Relaxed surfaces of BaCN2 (R-3c)

Miller indices refer to the conventional cell with roughly a = 15.2 Å, c = 7.5 Å. A slab's termination, or an adsorbate's site, needn't be the most stable one. Unless it was free, the lattice is the bulk crystal's, which may come from another functional.

A (11-20) slab (12 Ba, 12 C and 24 N atoms), relaxed in r2SCAN:
48
Lattice="7.5223 0 0 2.5074 8.5903 0 0 0 28.5036" pbc="T T F"
N 4.198 1.032 8.027
N 9.593 7.558 8.027
C 3.079 1.431 8.335
C 3.19 7.159 8.335
Ba 6.8 1.657 8.48
Ba 6.991 6.933 8.48
N 1.972 1.846 8.699
N 4.297 6.744 8.699
Ba 3.134 4.295 9.743
N 5.801 3.734 10.07
C 6.895 4.295 10.093
N 7.99 4.857 10.07
Ba 1.881 0 10.954
C 5.642 0 11.07
N 6.685 0.655 11.084
N 7.106 7.935 11.084
N 2.876 2.483 11.994
N 3.393 6.107 11.994
C 1.828 2.783 12.571
C 4.441 5.808 12.571
Ba 5.572 2.715 12.722
Ba 8.219 5.876 12.722
N 8.305 3.067 13.162
N 5.486 5.524 13.162
N 4.544 3.067 15.342
N 1.724 5.524 15.342
Ba 1.811 2.715 15.781
Ba 4.457 5.876 15.781
C 5.589 2.783 15.933
C 8.202 5.808 15.933
N 6.637 2.483 16.509
N 7.154 6.107 16.509
C 1.881 0 17.434
N 2.924 0.655 17.419
N 3.345 7.935 17.419
Ba 5.642 0 17.55
N 2.039 3.734 18.434
C 3.134 4.295 18.411
N 4.229 4.857 18.434
Ba 6.895 4.295 18.761
N 5.733 1.846 19.804
N 8.058 6.744 19.804
Ba 3.039 1.657 20.023
Ba 3.23 6.933 20.023
C 6.84 1.431 20.168
C 6.951 7.159 20.168
N 0.437 1.032 20.476
N 5.832 7.558 20.476

A (10-10) slab (18 Ba, 18 C and 36 N atoms), relaxed in r2SCAN:
72
Lattice="7.5223 0 0 0 14.8789 0 0 0 28.0151" pbc="T T F"
Ba 2.199 1.354 8.15
N 4.783 2.238 8.136
N 1.022 12.641 8.136
Ba 5.96 13.525 8.15
C 5.908 1.757 8.193
C 2.147 13.122 8.193
N 7.02 1.22 8.295
N 3.259 13.658 8.295
N 1.79 3.896 9.148
N 5.551 10.983 9.148
C 0.685 4.18 9.598
C 4.446 10.698 9.598
Ba 4.385 4.346 9.863
Ba 0.624 10.533 9.863
N 7.105 4.432 10.107
N 3.344 10.446 10.107
N 2.317 0.921 10.922
N 6.078 13.958 10.922
Ba 7.089 1.707 11.147
Ba 3.328 13.172 11.147
C 3.326 1.556 11.246
C 7.087 13.323 11.246
N 4.323 2.19 11.593
N 0.562 12.688 11.593
N 3.239 5.337 12.231
N 7 9.541 12.231
Ba 0.569 5.918 12.328
Ba 4.33 8.961 12.328
C 4.328 5.822 12.55
C 0.567 9.057 12.55
N 5.421 6.315 12.816
N 1.66 8.564 12.816
N 0.397 3.268 13.32
N 4.158 11.611 13.32
Ba 3.134 3.114 14.008
C 6.895 3.27 14.008
C 3.134 11.609 14.008
Ba 6.895 11.765 14.008
N 5.872 3.268 14.695
N 2.111 11.611 14.695
N 0.848 6.315 15.199
N 4.609 8.564 15.199
C 1.941 5.822 15.465
C 5.702 9.057 15.465
Ba 5.7 5.918 15.687
Ba 1.938 8.961 15.687
N 3.029 5.337 15.784
N 6.791 9.541 15.784
N 1.945 2.19 16.423
N 5.707 12.688 16.423
C 2.943 1.556 16.769
C 6.704 13.323 16.769
Ba 6.702 1.707 16.868
Ba 2.94 13.172 16.868
N 3.951 0.921 17.093
N 0.19 13.958 17.093
N 6.685 4.432 17.908
N 2.924 10.446 17.908
Ba 1.884 4.346 18.152
Ba 5.645 10.533 18.152
C 5.584 4.18 18.418
C 1.823 10.698 18.418
N 4.479 3.896 18.867
N 0.718 10.983 18.867
N 6.771 1.22 19.72
N 3.009 13.658 19.72
C 0.36 1.757 19.823
C 4.122 13.122 19.823
Ba 4.069 1.354 19.865
N 1.486 2.238 19.879
N 5.247 12.641 19.879
Ba 0.308 13.525 19.865

A (41-50) slab (24 Ba, 24 C and 48 N atoms), relaxed in r2SCAN:
96
Lattice="7.5223 0 0 2.5074 22.7279 0 0 0 28.5982" pbc="T T F"
N 7.252 10.83 7.995
C 8.379 10.403 8.213
Ba 4.666 10 8.27
N 1.968 9.925 8.48
Ba 0.877 7.382 8.848
N 4.309 12.694 8.756
N 5.696 7.507 8.947
N 3.45 6.499 9.025
C 4.58 6.971 8.969
C 3.203 13.06 9.143
Ba 6.92 13.241 9.295
N 2.104 13.408 9.595
N 7.957 5.083 10.331
C 6.845 4.881 10.805
N 2.103 18.919 10.85
Ba 3.027 4.764 11.129
N 4.803 10.117 11.085
Ba 7.033 18.155 11.141
C 3.227 18.475 11.068
C 5.828 10.791 11.224
Ba 2.077 10.952 11.175
N 5.737 4.728 11.339
N 4.337 17.992 11.321
N 6.84 11.472 11.391
Ba 3.215 15.34 11.434
N 1.016 8.334 11.475
N 5.89 14.686 11.463
N 6.731 20.82 11.598
C 6.987 15.17 11.747
Ba 5.773 7.59 11.842
C 2.012 7.775 11.941
N 8.078 15.683 11.988
C 5.641 21.128 12.066
Ba 9.368 21.316 12.158
N 3.001 7.218 12.423
N 4.554 21.42 12.588
N 2.99 12.939 12.953
N 1.913 4.219 13.64
Ba 5.704 12.792 13.641
C 1.966 12.967 13.637
Ba 6.722 3.69 13.776
N 7.219 18.27 13.942
C 2.97 3.716 14.031
Ba 4.497 18.949 14.086
C 8.268 18.894 14.091
N 3.486 16.274 14.221
N 6.589 6.498 14.285
N 8.455 12.983 14.313
N 9.311 19.523 14.281
N 8.241 22.686 14.317
N 4.036 3.207 14.377
Ba 3.025 0.532 14.513
C 6.777 0.587 14.507
C 4.552 15.766 14.567
N 0.303 1.211 14.657
Ba 8.323 15.791 14.822
C 5.557 6.514 14.962
Ba 1.818 6.689 14.957
N 5.609 15.262 14.958
N 4.532 6.542 15.645
N 5.475 20.789 16.011
N 4.521 12.263 16.175
Ba 8.184 20.893 16.44
C 4.388 21.081 16.532
N 6.967 3.798 16.61
C 5.51 11.706 16.657
Ba 1.749 11.891 16.757
C 0.536 4.311 16.851
N 3.299 21.389 17
N 1.632 4.795 17.135
N 6.507 11.147 17.123
Ba 4.307 4.141 17.165
N 8.205 8.009 17.208
N 3.186 1.489 17.277
N 1.786 14.753 17.259
Ba 5.445 8.529 17.423
C 1.694 8.69 17.374
C 4.295 1.006 17.531
Ba 0.489 1.326 17.457
N 2.719 9.364 17.513
Ba 4.495 14.717 17.469
N 5.42 0.562 17.748
C 8.2 14.6 17.793
N 7.087 14.398 18.267
N 5.418 6.073 19.003
Ba 8.125 6.24 19.303
C 4.32 6.421 19.455
C 2.943 12.51 19.629
N 4.072 12.982 19.573
N 1.826 11.974 19.651
N 3.214 6.787 19.842
Ba 6.645 12.099 19.75
N 5.554 9.556 20.118
Ba 2.856 9.481 20.328
C 6.666 9.078 20.385
N 7.793 8.651 20.603
